Relaxed structures: amorphous SiO2/HfO2 with an oxide layer of 75% Na and 25% Al

Each slab has the added oxide between SiO2 below and HfO2 above. Learned potentials melted, quenched and relaxed it. DFT then relaxed only its middle, for up to 12 steps.

A slab (Al2Hf24Na6O102Si24), relaxed in r2SCAN:
158
Lattice="10.5 0 0 0 10.5 0 0 0 28" pbc="T T F"
O 7.506 3.908 5.044
O 5.923 6.235 5.234
O 10.264 2.8 5.322
Si 8.931 3.667 5.83
Si 6.281 4.722 5.806
O 4.933 3.802 5.877
O 3.517 6.931 5.863
O 5.306 8.948 5.876
O 1.143 0.468 5.952
O 2.437 2.69 5.958
O 9.44 5.187 6.14
Si 5.055 7.336 6.1
O 4.754 1.205 6.17
Si 0.943 2.064 6.237
O 1.452 8.335 6.358
Si 3.985 2.627 6.507
O 1.377 5.684 6.683
Si 4.836 10.209 6.834
Si 2.263 7.018 6.866
Si 1.723 9.815 6.937
O 8.547 2.899 7.213
O 6.855 5.044 7.295
O 3.308 9.922 7.262
Si 10.419 5.594 7.362
O 5.298 7.05 7.687
O 0.447 2.175 7.807
O 3.798 2.827 8.111
O 10.167 6.987 8.138
O 5.816 10.239 8.14
Si 6.586 6.3 8.279
O 7.691 7.498 8.344
Si 9.658 3 8.392
O 2.628 7.058 8.447
O 1.031 9.946 8.358
O 10.247 4.505 8.544
Si 9.046 7.479 9.258
O 9.302 9.085 9.542
Si 5.882 0.123 9.721
Si 3.772 2.482 9.662
Si 0.315 9.582 9.718
O 9.253 2.397 9.775
O 6.167 5.728 9.758
O 4.661 1.17 10.019
O 2.224 2.251 10.012
Si 2.486 7.575 9.992
O 7.296 0.769 10.116
O 6.934 3.306 10.223
O 1.016 8.21 10.304
O 4.363 3.802 10.384
O 3.388 8.848 10.454
Si 5.841 4.402 10.628
O 9.05 6.617 10.576
O 0.42 0.326 10.722
Si 7.934 2.128 10.663
O 5.78 9.382 10.78
Na 0.092 4.997 11
O 2.732 6.351 11.051
Si 1.312 1.607 11.176
Si 4.453 9.09 11.668
O 0.416 2.797 11.762
Na 10.188 7.947 12.149
O 8.394 2.158 12.195
O 5.984 4.626 12.228
O 2.318 1.061 12.267
Na 7.927 5.941 12.548
O 4.407 7.685 12.538
Si 3.191 6.529 12.655
O 4.365 10.285 12.788
Si 9.706 2.912 12.912
O 4.425 2.541 13.118
O 9.51 4.458 13.119
Si 3.543 1.159 13.307
O 3.771 5.167 13.325
O 1.851 7.082 13.381
Si 5.039 4.045 13.477
O 8.899 7.435 13.823
O 0.388 9.659 14.057
O 10.2 2.032 14.159
Na 5.243 8.544 14.526
Al 1.508 8.344 14.613
O 2.844 1.096 14.74
O 5.863 3.983 14.817
Na 10.209 5.818 14.834
Hf 9.058 8.848 15.043
O 3.076 8.747 15.131
Hf 0.845 0.863 15.269
O 7.161 9.403 15.261
O 0.39 7.975 15.929
O 9.617 0.117 16.453
O 1.077 2.331 16.62
Na 3.254 3.897 16.573
O 1.199 5.112 16.707
O 8.686 5.287 16.74
Hf 6.834 4.141 16.796
O 5.162 5.234 16.84
O 5.127 7.952 16.811
O 1.56 10.201 16.923
O 5.046 10.483 16.911
O 8.551 2.678 16.976
Hf 3.453 9.2 17.007
O 8.671 8.315 17.076
Hf 6.704 9.108 17.192
Hf 10.235 3.797 17.305
Al 10.492 9.026 17.454
O 6.128 2.607 17.742
O 3.053 7.571 18.106
O 3.274 2.314 18.228
Hf 8.831 1.125 18.254
Hf 4.985 6.446 18.314
Hf 1.637 1.224 18.397
Hf 4.937 1.287 18.436
Hf 1.594 6.213 18.357
Hf 8.607 6.58 18.376
O 0.044 7.569 18.522
O 6.819 7.584 18.607
O 7.048 0.036 18.679
O 6.975 5.054 18.723
O 10.383 2.347 18.793
O 10.316 10.246 18.831
O 10.275 5.049 18.883
O 3.332 5.174 18.875
O 3.298 10.316 18.865
O 1.609 0.987 20.492
O 5.11 0.991 20.492
O 8.611 0.986 20.493
O 1.608 6.234 20.476
O 5.106 6.238 20.475
O 8.612 6.235 20.479
O 1.609 3.705 20.676
O 5.111 3.71 20.679
O 8.613 3.705 20.674
O 1.609 8.96 20.683
O 5.111 8.963 20.686
O 8.609 8.959 20.683
Hf 3.359 4.821 20.957
Hf 6.863 4.821 20.955
Hf 10.362 4.822 20.958
Hf 3.359 10.074 20.974
Hf 6.861 10.075 20.976
Hf 10.36 10.074 20.974
Hf 1.61 2.237 22.074
Hf 5.111 2.239 22.073
Hf 8.612 2.239 22.073
Hf 1.608 7.481 22.065
Hf 5.109 7.481 22.065
Hf 8.609 7.483 22.066
O 3.361 0.939 22.449
O 3.358 6.184 22.433
O 6.858 6.187 22.429
O 10.363 6.185 22.434
O 6.861 0.942 22.451
O 10.363 0.94 22.45
O 3.359 3.382 22.49
O 6.863 3.384 22.488
O 10.36 3.384 22.492
O 3.358 8.625 22.494
O 6.86 8.627 22.498
O 10.357 8.627 22.496

A slab (Al2Hf24Na6O102Si24), relaxed in r2SCAN:
158
Lattice="10.5 0 0 0 10.5 0 0 0 28" pbc="T T F"
O 0.204 5.249 5.227
O 2.096 7.242 5.36
O 9.776 2.42 5.481
O 7.091 1.838 5.627
O 10 7.893 5.582
O 7.37 8.236 5.565
O 4.869 7.239 5.696
O 8.949 10.359 5.691
Si 0.604 6.722 5.847
Si 8.625 1.405 6.113
Si 10.411 3.842 6.064
O 4.255 3.054 6.232
Si 3.409 7.758 6.205
Si 8.78 8.806 6.163
O 3.461 9.398 6.229
Si 6.324 7.329 6.418
Si 5.748 2.313 6.514
O 1.421 3.504 6.646
O 7.015 5.874 6.607
O 5.224 0.851 7.036
O 9.135 4.276 6.976
O 2.651 1.291 7.223
Si 2.862 2.906 7.153
Si 3.783 0.12 7.26
O 6.499 3.457 7.386
Si 7.624 4.631 7.431
O 0.657 6.54 7.464
O 3.221 7.095 7.683
O 8.755 1.414 7.756
O 8.639 8.682 7.812
O 6.136 8.044 7.881
Si 1.826 6.92 8.506
O 3.176 3.6 8.612
O 3.758 9.966 8.721
Si 7.291 8.768 8.771
O 7.843 4.937 8.994
Na 4.635 5.601 8.963
O 7.026 10.352 9.019
Si 8.112 1.098 9.188
O 1.716 8.35 9.206
O 2.146 5.761 9.574
O 9.456 0.7 9.908
O 7.459 2.415 9.88
Si 2.188 4.104 9.877
Si 2.658 9.504 9.865
O 0.81 3.442 10.06
O 7.633 7.927 10.084
O 1.58 0.144 10.28
Si 7.325 4.005 10.272
O 5.74 4.333 10.533
O 10.118 8.874 10.69
Si 0.046 10.437 10.802
O 3.21 4.007 11.159
Si 8.832 8.043 11.218
O 3.422 8.974 11.217
O 9.399 6.57 11.525
O 8.121 4.338 11.632
Na 10.169 2.787 11.787
Si 4.699 4.186 11.853
O 10.228 0.577 12.226
O 8.169 8.842 12.411
Si 9.018 5.39 12.588
O 5.083 2.839 12.683
O 4.647 5.449 12.791
Si 3.358 9.316 12.841
Na 1.924 5.25 12.9
O 7.629 0.975 13.001
Na 5.85 7.498 13.131
O 1.912 9.946 13.129
Al 8.888 10.291 13.112
O 10.187 4.554 13.227
O 4.639 10.198 13.226
Hf 5.847 1.273 13.604
O 8.105 6.178 13.696
O 3.462 7.913 13.743
O 9.888 9.831 14.434
Si 0.96 10.134 14.474
Na 4.618 4.26 14.865
O 1.289 1.08 15.104
Na 8.671 3.131 15.149
O 2.121 5.946 15.086
Si 2.644 7.486 15.112
Si 7.59 6.48 15.217
O 7.029 8.012 15.314
O 1.502 8.7 15.259
O 6.357 1.809 15.35
O 6.496 5.289 15.418
O 8.556 6.156 16.501
O 3.338 7.672 16.567
O 2.544 3.322 16.74
O 10.496 3.472 16.786
Hf 1.383 5.04 16.895
O 5.268 10.469 16.883
O 5.259 3.425 17.025
Hf 1.38 1.613 17.081
O 0.562 6.94 17.127
Hf 6.548 8.915 17.131
O 0.102 10.313 17.099
O 2.599 10.453 17.06
Al 6.361 1.702 17.164
O 7.711 3.051 17.446
Hf 6.633 4.942 17.447
O 5.854 6.928 17.404
Hf 1.486 8.778 17.454
O 7.623 0.357 17.551
O 2.896 5.368 18.194
O 8.226 8.465 18.178
Hf 3.883 3.435 18.437
Hf 9.418 6.815 18.372
Hf 4.016 0.007 18.491
Hf 9.349 3.519 18.488
Hf 4.163 7.007 18.471
Hf 9.249 10.279 18.498
O 2.748 1.742 18.722
O 10.333 1.688 18.839
O 0.213 5.083 18.843
O 8.151 5.226 18.815
O 5.384 1.679 18.87
O 2.884 8.632 18.875
O 5.413 8.827 18.929
O 5.27 5.098 19.007
O 0.085 8.627 19.006
O 4.197 3.421 20.603
O 9.447 3.419 20.597
O 4.197 6.919 20.599
O 9.446 6.926 20.599
O 4.197 10.42 20.601
O 9.448 10.421 20.6
O 1.476 3.423 20.796
O 6.724 3.417 20.796
O 1.475 6.926 20.791
O 6.725 6.921 20.798
O 1.476 10.425 20.794
O 6.726 10.418 20.8
Hf 0.361 1.673 21.082
Hf 5.61 1.667 21.086
Hf 0.361 5.175 21.08
Hf 5.611 5.169 21.085
Hf 0.358 8.675 21.081
Hf 5.611 8.67 21.085
Hf 2.947 3.422 22.187
Hf 8.198 3.419 22.183
Hf 2.945 6.923 22.183
Hf 8.197 6.922 22.186
Hf 2.945 10.421 22.186
Hf 8.198 10.419 22.188
O 1.8 1.674 22.611
O 4.242 1.67 22.559
O 7.051 1.67 22.613
O 9.493 1.673 22.556
O 1.801 5.175 22.607
O 4.243 5.174 22.559
O 7.053 5.169 22.608
O 9.494 5.174 22.553
O 1.794 8.674 22.61
O 4.236 8.67 22.553
O 7.046 8.671 22.618
O 9.489 8.675 22.555

A slab (Al2Hf24Na6O102Si24), relaxed in r2SCAN:
158
Lattice="10.5 0 0 0 10.5 0 0 0 28" pbc="T T F"
O 7.592 0.254 5.239
O 5.003 0.852 5.229
O 8.409 8.034 5.244
O 2.281 0.068 5.515
O 10.147 10.115 5.465
O 7.334 5.437 5.616
O 4.732 4.597 5.679
O 6.743 2.852 5.785
Si 8.635 9.6 5.766
Si 6.46 1.243 5.899
Si 3.574 0.929 6.027
O 3.147 2.494 5.982
O 2.041 4.934 5.952
O 9.927 5.965 6.049
Si 8.407 6.592 6.075
Si 6.264 4.363 6.234
Si 3.355 4.049 6.367
Si 0.918 10.482 6.413
Si 0.693 5.272 6.82
O 0.814 1.424 7.136
O 8.428 9.501 7.376
O 3.861 0.274 7.503
O 6.341 0.931 7.492
O 0.218 3.897 7.485
O 7.872 6.981 7.567
O 0.94 9.397 7.617
O 5.873 8.886 7.683
O 6.105 4.55 7.866
O 3.555 4.084 7.993
O 1.153 6.205 8.048
Si 7.405 8.448 8.071
Si 5.293 10.36 8.144
Si 0.314 2.493 8.226
O 9.287 2.164 8.619
Si 4.897 4.13 8.907
Si 0.569 9.538 9.208
Si 1.478 6.822 9.485
O 3.077 7.235 9.526
O 9.69 10.303 9.54
O 7.565 8.659 9.647
O 5.17 0.1 9.725
O 1.091 2.746 9.655
O 5.18 2.741 9.733
O 0.406 8.011 9.673
Si 8.942 1.188 9.868
O 4.643 5.17 10.083
O 1.749 10.206 10.117
O 7.397 1.249 10.244
Si 5.806 1.398 10.468
O 9.632 4.306 10.514
O 7.87 6.336 10.536
Si 4.224 6.667 10.542
O 5.5 7.577 10.647
O 1.324 5.991 10.896
Si 7.119 7.756 10.931
Si 0.172 3.143 11.001
O 9.723 1.779 11.191
Na 3.158 3.704 11.383
Si 8.503 5.135 11.355
Si 1.787 9.96 11.744
O 5.431 1.315 12.034
O 7.33 4.168 12.021
O 3.578 6.35 12.024
O 1.933 8.36 11.994
Si 1.986 6.771 12.211
O 1.085 3.276 12.288
O 3.133 0.04 12.441
O 7.411 8.282 12.366
O 0.422 10.389 12.438
O 9.181 5.427 12.825
Si 4.188 1.104 13.127
Al 9.812 1.15 13.156
O 3.442 2.507 13.232
Na 9.407 8.592 13.345
O 9.035 2.736 13.401
Si 8.292 4.13 13.426
O 1.395 6.502 13.623
Na 4.87 5.795 14.027
O 8.616 0.241 14.066
Na 6.201 9.113 14.133
Hf 1.734 2.873 14.378
Na 6.974 1.816 14.534
Na 2.051 8.931 14.536
O 4.758 0.629 14.561
O 0.473 1.324 14.603
O 7.591 4.396 14.817
O 2.85 4.596 14.882
O 4.439 7.794 14.919
Al 1.266 5.645 15.136
O 0.343 4.06 15.255
O 10.383 9.049 15.46
O 10.212 6.321 15.74
Hf 9.598 0.403 15.914
O 2.747 2.327 16.091
Hf 9.096 4.545 16.427
O 8.401 2.374 16.544
O 2.291 6.299 16.517
O 3.007 9.539 16.546
O 8.113 9.502 16.543
O 7.926 6.318 16.605
Hf 3.979 0.881 16.744
Hf 3.982 7.598 16.741
Hf 9.405 7.849 16.743
Hf 3.623 4.182 16.8
O 5.001 5.698 17.031
O 5.106 2.858 17.149
O 5.855 0.525 17.362
O 0.264 0.273 17.527
O 5.639 8.077 17.828
Hf 6.98 2.374 17.986
O 10.285 4.872 17.992
Hf 6.691 6.243 18.114
O 0.339 7.913 18.115
Hf 1.685 9.628 18.176
Hf 6.985 9.587 18.186
O 7.57 4.329 18.286
Hf 1.288 6.08 18.296
O 3.076 0.658 18.542
O 2.764 4.537 18.52
O 2.848 7.8 18.631
O 8.096 7.821 18.634
O 8.023 0.799 18.708
O 1.658 2.59 20.263
O 6.907 2.594 20.274
O 1.656 6.094 20.267
O 6.903 6.096 20.28
O 1.654 9.585 20.263
O 6.901 9.589 20.276
O 4.187 2.59 20.464
O 9.434 2.591 20.468
O 4.186 6.09 20.461
O 9.432 6.091 20.468
O 4.183 9.587 20.469
O 9.43 9.587 20.472
Hf 3.074 0.838 20.746
Hf 3.072 4.339 20.746
Hf 3.069 7.838 20.749
Hf 8.322 0.839 20.758
Hf 8.32 4.34 20.761
Hf 8.316 7.839 20.762
Hf 0.412 2.587 21.851
Hf 5.657 2.588 21.858
Hf 0.406 6.088 21.854
Hf 5.651 6.089 21.861
Hf 0.41 9.585 21.853
Hf 5.655 9.587 21.861
O 1.705 0.836 22.217
O 6.952 0.841 22.229
O 1.705 4.335 22.22
O 6.951 4.336 22.235
O 1.705 7.841 22.227
O 6.951 7.843 22.241
O 4.51 0.84 22.28
O 9.765 0.839 22.28
O 4.508 4.341 22.277
O 9.764 4.341 22.282
O 4.508 7.835 22.28
O 9.763 7.836 22.285

A slab (Al2Hf24Na6O102Si24), relaxed in r2SCAN:
158
Lattice="10.5 0 0 0 10.5 0 0 0 28" pbc="T T F"
O 1.678 7.81 5.035
O 2.26 10.498 5.268
O 1.025 2.388 5.478
O 1.518 5.007 5.533
O 9.948 6.637 5.5
O 4.038 8.484 5.687
O 7.526 5.428 5.806
Si 1.042 6.544 5.817
Si 2.509 8.99 5.793
Si 2.102 1.363 6.143
O 3.497 2.172 6.133
O 5.747 3.474 6.208
O 9.637 4.157 6.226
O 5.216 6.1 6.168
O 5.687 0.768 6.293
Si 0.705 3.779 6.253
Si 9.001 5.64 6.355
Si 4.978 2.168 6.748
Si 6.244 4.941 6.654
Si 4.938 7.596 6.696
O 6.199 8.6 6.968
Na 8.749 8.936 7.26
O 2.074 9.091 7.346
O 1.365 6.654 7.416
Si 6.011 10.142 7.434
O 1.629 1.094 7.692
O 8.922 6.267 7.847
O 0.963 3.523 7.855
O 7.383 0.137 8.102
O 4.189 7.248 8.064
O 9.574 1.588 8.151
O 6.573 4.87 8.261
Si 1.471 7.997 8.341
O 4.911 2.234 8.391
Si 0.591 2.062 8.495
O 4.709 10.22 8.46
O 10.448 8.305 8.768
Si 8.236 1.189 8.97
O 7.362 2.518 9.142
Si 9.305 7.149 9.171
Si 4.479 1.008 9.51
Si 6.841 3.972 9.627
Si 3.746 7.014 9.619
O 8.075 7.979 9.627
O 2.34 7.82 9.678
O 3.538 5.434 9.754
O 0.826 2.089 10.074
Na 6.276 8.895 10.137
O 8.837 0.651 10.323
O 10.074 6.255 10.262
O 3.217 1.041 10.381
O 8.116 4.548 10.431
O 5.755 0.702 10.525
O 5.487 3.892 10.563
O 4.716 7.503 10.848
Si 4.023 4.51 10.995
Si 9.438 5.098 11.202
O 2.789 3.547 11.34
Si 1.3 2.915 11.392
O 0.113 4.025 11.432
Si 8.445 0.558 11.891
Na 9.144 8.314 11.896
O 7.42 9.755 11.905
Si 6.175 0.373 12.077
O 4.195 5.453 12.304
O 7.272 1.584 12.425
Si 5.055 6.845 12.416
O 6.593 6.391 12.488
O 9.067 5.768 12.584
O 9.785 0.362 12.727
Na 2.991 0.524 12.766
O 1.255 2.035 12.765
O 5.14 10.35 13.098
Si 7.887 6.368 13.51
O 4.652 7.821 13.619
Si 10.454 1.501 13.747
O 8.247 7.808 13.902
O 9.468 2.721 13.992
Al 4.966 9.307 14.555
O 7.774 5.253 14.665
O 0.501 0.653 14.939
Na 2.062 3.134 15.016
Al 9.229 4.173 14.97
O 0.242 5.021 15.095
Na 10.079 8.075 15.071
O 3.788 10.447 15.068
O 5.765 9.435 16.297
O 5.621 6.791 16.646
O 8.795 4.031 16.661
O 2.26 6.825 16.711
O 9.098 9.474 16.714
O 5.667 1.464 16.778
O 9.061 1.459 16.774
O 2.135 1.642 16.758
O 2.345 4.335 16.805
O 5.586 4.312 16.805
O 9.196 6.639 16.797
O 2.035 9.604 16.844
Hf 0.388 0.408 17.042
Hf 3.793 0.446 17.014
Hf 0.603 5.643 16.994
Hf 7.343 5.599 17.012
Hf 7.395 0.392 17.134
Hf 3.961 5.646 17.214
Hf 5.659 8.271 18.127
Hf 9.112 2.914 18.307
Hf 2.149 2.99 18.316
Hf 5.637 2.954 18.289
Hf 9.185 8.162 18.272
Hf 2.154 8.257 18.278
O 0.379 1.857 18.502
O 3.891 1.908 18.523
O 0.462 7.137 18.48
O 7.359 7.139 18.454
O 7.38 1.834 18.595
O 0.349 4.389 18.613
O 3.961 7.15 18.574
O 4.025 9.656 18.594
O 7.408 4.428 18.731
O 0.333 9.644 18.738
O 7.283 9.663 18.668
O 3.917 4.431 18.804
O 2.145 3.267 20.404
O 5.647 3.267 20.405
O 9.147 3.268 20.407
O 2.147 8.517 20.393
O 5.644 8.519 20.393
O 9.147 8.522 20.391
O 2.146 0.543 20.587
O 5.646 0.544 20.591
O 9.146 0.548 20.589
O 2.147 5.791 20.598
O 5.647 5.792 20.597
O 9.147 5.794 20.587
Hf 0.395 4.676 20.888
Hf 3.896 4.677 20.889
Hf 7.397 4.676 20.889
Hf 0.395 9.929 20.875
Hf 3.895 9.927 20.873
Hf 7.396 9.93 20.874
Hf 2.146 2.009 21.983
Hf 5.646 2.009 21.985
Hf 9.146 2.01 21.987
Hf 2.147 7.265 21.98
Hf 5.647 7.266 21.979
Hf 9.147 7.264 21.974
O 0.395 8.555 22.346
O 3.894 8.556 22.347
O 7.393 8.555 22.343
O 0.396 0.86 22.406
O 3.894 0.861 22.404
O 7.396 0.86 22.407
O 0.397 3.303 22.36
O 3.895 3.302 22.358
O 7.395 3.302 22.361
O 0.392 6.115 22.409
O 3.897 6.116 22.412
O 7.4 6.116 22.409

A slab (Al2Hf24Na6O102Si24), relaxed in r2SCAN:
158
Lattice="10.5 0 0 0 10.5 0 0 0 28" pbc="T T F"
O 0.426 2.668 5.048
O 5.72 2.302 5.113
O 3.056 2.138 5.17
O 8.345 2.953 5.2
O 6.562 4.777 5.679
Si 6.883 3.196 5.808
Si 9.728 3.36 5.909
Si 4.426 1.811 5.961
Si 1.737 2.535 6.004
O 10.031 4.957 6.034
O 4.343 6.039 6.003
O 3.531 8.483 6.081
O 1.696 6.511 6.182
O 4.562 0.267 6.338
Si 3.181 6.99 6.583
Si 5.746 5.693 6.728
O 1.871 3.975 6.772
Si 0.891 5.282 6.874
O 1.403 1.349 7.08
O 6.633 6.939 7.216
Si 4.098 9.515 7.204
O 4.299 2.592 7.384
O 6.863 2.815 7.403
O 9.836 2.84 7.463
O 9.449 0.381 7.938
Si 0.095 1.511 8.035
O 5.412 4.876 8.089
O 5.341 8.984 8.093
Si 5.512 3.273 8.203
O 3.284 7.019 8.218
O 7.892 8.933 8.265
O 0.522 5.616 8.412
Si 6.588 8.017 8.42
O 2.936 9.624 8.356
Si 8.417 10.257 9.022
Si 2.896 8.259 9.255
O 7.372 0.925 9.417
O 0.615 1.514 9.586
O 5.542 2.822 9.711
Si 0.422 6.513 9.729
O 6.339 7.243 9.823
O 9.481 7.213 9.807
O 1.471 7.761 9.799
Si 6.285 1.57 10.413
O 8.87 9.69 10.474
O 5.097 0.497 10.579
O 3.785 8.585 10.592
O 0.619 5.584 10.996
Si 9.129 8.194 11.05
Si 0.992 1.686 11.171
O 6.823 4.966 11.223
Si 6.663 6.58 11.273
O 2.576 2.083 11.392
Si 4.466 9.827 11.474
O 0.19 3.019 11.649
O 6.959 2.294 11.721
O 7.927 7.429 11.815
O 0.548 0.392 12.055
O 10.341 8.351 12.072
Si 0.721 4.487 12.192
O 4.793 3.565 12.315
Si 6.415 3.764 12.277
O 2.392 4.488 12.313
O 5.728 9.265 12.304
Na 3.098 6.671 12.446
O 5.536 6.806 12.448
Si 3.24 3.107 12.49
O 3.445 10.351 12.567
Si 0.203 9.617 13.052
O 0.015 4.789 13.526
Si 5.65 8.123 13.464
Na 9.283 2.892 13.644
O 7.017 4.073 13.741
O 1.461 8.961 13.838
O 3.134 2.624 14.018
Al 3.016 9.631 14.06
O 9.491 9.744 14.118
O 4.142 8.201 14.23
O 6.764 8.503 14.517
O 0.428 1.718 14.626
Na 0.561 6.604 14.632
O 8.826 6.642 14.643
Na 4.903 3.747 14.95
O 5.441 6.047 15.028
Hf 7.334 5.58 15.333
O 3.006 0.154 15.49
O 2.536 5.987 15.475
Hf 8.656 8.426 15.467
Hf 1.96 2.057 15.557
Al 4.073 6.841 15.768
Na 9.779 0.641 16.093
Na 5.713 9.641 16.307
O 7.622 4.13 16.659
O 7.402 7.168 16.733
O 10.391 8.254 16.677
O 7.906 9.965 16.684
O 3.666 3.18 16.785
O 0.928 3.544 16.802
O 3.914 8.311 16.945
Hf 2.438 4.905 17.163
O 4.227 5.797 17.369
O 1.308 1.019 17.467
Hf 2.721 10.083 17.469
O 4.036 0.67 18.239
O 6.449 1.646 18.157
O 9.15 1.645 18.195
Hf 7.695 3.275 18.404
Hf 7.778 0.116 18.489
O 1.928 6.396 18.468
Hf 0.481 2.637 18.571
Hf 4.414 2.59 18.563
Hf 0.234 7.697 18.56
Hf 3.911 7.238 18.72
Hf 7.407 7.431 18.71
O 9.242 6.551 18.811
O 6.314 9.256 18.985
O 2.437 3.583 19.05
O 5.879 3.894 19.122
O 9.513 3.919 19.123
O 2.321 8.926 19.053
O 9.289 9.248 19.107
O 5.759 6.613 19.177
O 0.649 2.662 20.745
O 4.151 2.662 20.742
O 7.659 2.66 20.745
O 0.648 7.913 20.734
O 4.15 7.914 20.735
O 7.654 7.909 20.737
O 0.647 5.187 20.937
O 4.148 5.186 20.938
O 7.651 5.186 20.937
O 0.648 10.44 20.929
O 4.153 10.44 20.931
O 7.652 10.437 20.926
Hf 2.396 4.072 21.227
Hf 5.899 4.074 21.229
Hf 9.399 4.069 21.232
Hf 2.398 9.326 21.215
Hf 5.901 9.323 21.218
Hf 9.4 9.319 21.215
Hf 0.649 1.405 22.324
Hf 4.152 1.409 22.324
Hf 7.652 1.402 22.324
Hf 0.647 6.661 22.321
Hf 4.147 6.662 22.321
Hf 7.65 6.659 22.323
O 2.399 0.258 22.743
O 5.904 0.258 22.747
O 9.398 0.253 22.745
O 2.401 2.699 22.699
O 5.899 2.7 22.698
O 9.4 2.697 22.707
O 2.396 7.953 22.687
O 5.896 7.954 22.693
O 9.399 7.952 22.693
O 2.396 5.512 22.751
O 5.899 5.514 22.751
O 9.397 5.51 22.754

A slab (Al2Hf24Na6O102Si24), relaxed in r2SCAN:
158
Lattice="10.5 0 0 0 10.5 0 0 0 28" pbc="T T F"
O 8.34 2.939 5.067
O 9.342 5.638 5.307
O 2.795 9.296 5.498
O 0.24 7.899 5.631
O 4.373 0.968 5.655
O 0.444 3.66 5.666
Si 9.357 4.074 5.753
O 2.63 5.498 5.772
O 7.881 7.636 6.028
O 5.598 9.187 6.078
O 5.832 3.13 6.196
Si 9.432 7.019 6.174
Si 4.148 9.952 6.203
O 2.979 3.093 6.272
Si 1.805 4.212 6.397
O 5.072 6.774 6.365
Si 1.552 8.604 6.37
Si 4.413 2.364 6.504
Si 7.42 2.819 6.476
Si 6.339 7.835 6.642
Si 3.541 6.37 6.82
O 8.438 3.956 7.152
O 2.469 7.542 7.235
O 0.802 9.751 7.234
O 7.462 1.465 7.409
O 9.897 6.681 7.715
O 3.784 10.035 7.795
O 1.189 4.68 7.854
O 4.423 2.023 8.092
O 3.766 5.393 8.095
O 6.7 7.83 8.22
Si 0.62 0.262 8.473
O 9.77 1.144 8.46
O 1.883 1.278 8.474
Si 3.447 0.871 8.657
Si 0.252 5.694 8.715
Si 8.202 1.289 8.863
O 5.818 4.174 9.329
Si 4.588 5.218 9.447
O 7.848 2.648 9.637
O 9.614 4.858 9.581
Si 6.513 7.51 9.768
O 0.71 9.836 9.813
O 1.062 6.457 9.876
O 7.932 0.138 9.978
O 5.227 6.583 9.957
O 7.916 6.851 10.223
O 3.752 0.984 10.26
O 3.436 4.807 10.442
Si 6.691 3.41 10.468
O 6.15 8.784 10.623
Si 8.673 5.554 10.759
Na 10.015 2.872 10.856
O 5.64 2.542 11.342
O 7.602 4.476 11.31
Si 0.673 9.506 11.415
Si 0.823 6.444 11.501
Si 8.287 0.174 11.644
Si 4.14 1.895 11.58
O 9.795 5.963 11.857
O 1.027 7.984 11.916
O 9.625 9.71 11.854
Si 3.231 4.665 12.035
O 8.678 1.629 12.107
O 3.053 3.033 12.051
O 1.859 10.358 12.114
Si 5.913 8.83 12.233
O 1.792 5.418 12.286
O 4.316 9.048 12.403
O 7.052 10.013 12.547
O 4.148 0.964 12.883
O 4.409 5.225 12.906
O 6.309 7.525 13.07
Si 3.242 10.094 13.053
Al 5.571 6.115 13.92
Na 9.545 1.836 14.136
O 6.868 5.047 14.348
O 2.759 9.791 14.5
Na 8.064 8.713 14.593
Na 0.718 8.426 14.721
Na 6.883 2.718 15.054
Al 8.384 5.285 15.134
O 9.176 3.716 15.235
O 9.25 6.81 15.207
O 9.662 10.393 15.179
O 4.726 6.646 15.339
Na 1.447 0.647 15.502
O 5.336 1.73 16.888
O 0.214 8.662 16.95
O 2.815 1.699 17.005
O 8.091 1.744 16.969
O 0.148 1.796 16.954
O 8.029 5.276 16.96
O 8.13 8.754 17.024
O 5.399 8.925 16.987
O 3.143 5.158 17.089
O 0.157 5.263 17.07
Hf 4.156 7.209 17.079
O 2.89 8.846 17.063
Hf 9.432 10.473 17.099
Hf 9.527 3.472 17.245
Hf 9.508 7.051 17.248
Hf 4.206 0.017 17.433
Hf 4.003 3.356 17.387
O 5.691 3.719 18.383
O 5.696 6.833 18.36
Hf 6.828 1.752 18.488
Hf 1.57 5.306 18.542
Hf 6.812 8.795 18.505
Hf 1.451 1.707 18.587
Hf 6.949 5.297 18.624
Hf 1.523 8.723 18.563
O 0.394 10.474 18.687
O 5.633 0.068 18.843
O 0.496 3.505 18.797
O 0.426 6.995 18.835
O 2.943 0.033 19.037
O 8.124 0.019 18.956
O 3.004 3.373 19.045
O 8.21 3.494 18.97
O 2.948 7.013 18.962
O 8.199 7.014 18.995
O 1.794 1.751 20.679
O 7.046 1.75 20.669
O 1.796 5.25 20.68
O 7.047 5.25 20.669
O 1.794 8.752 20.68
O 7.045 8.752 20.67
O 4.32 1.746 20.874
O 9.573 1.748 20.869
O 4.321 5.245 20.872
O 9.574 5.248 20.867
O 4.32 8.746 20.874
O 9.572 8.746 20.871
Hf 3.207 3.496 21.166
Hf 8.459 3.497 21.154
Hf 3.209 6.996 21.165
Hf 8.46 6.996 21.154
Hf 3.207 10.497 21.166
Hf 8.459 10.497 21.154
Hf 0.542 1.746 22.262
Hf 5.796 1.745 22.256
Hf 0.542 5.246 22.261
Hf 5.796 5.245 22.255
Hf 0.542 8.745 22.262
Hf 5.796 8.745 22.256
O 1.837 0 22.638
O 1.837 3.497 22.637
O 7.089 3.498 22.624
O 1.837 6.999 22.636
O 7.088 6.998 22.624
O 7.089 10.499 22.626
O 4.649 3.496 22.687
O 9.895 3.497 22.683
O 4.649 6.995 22.687
O 9.895 6.995 22.684
O 4.65 10.495 22.687
O 9.896 10.496 22.682
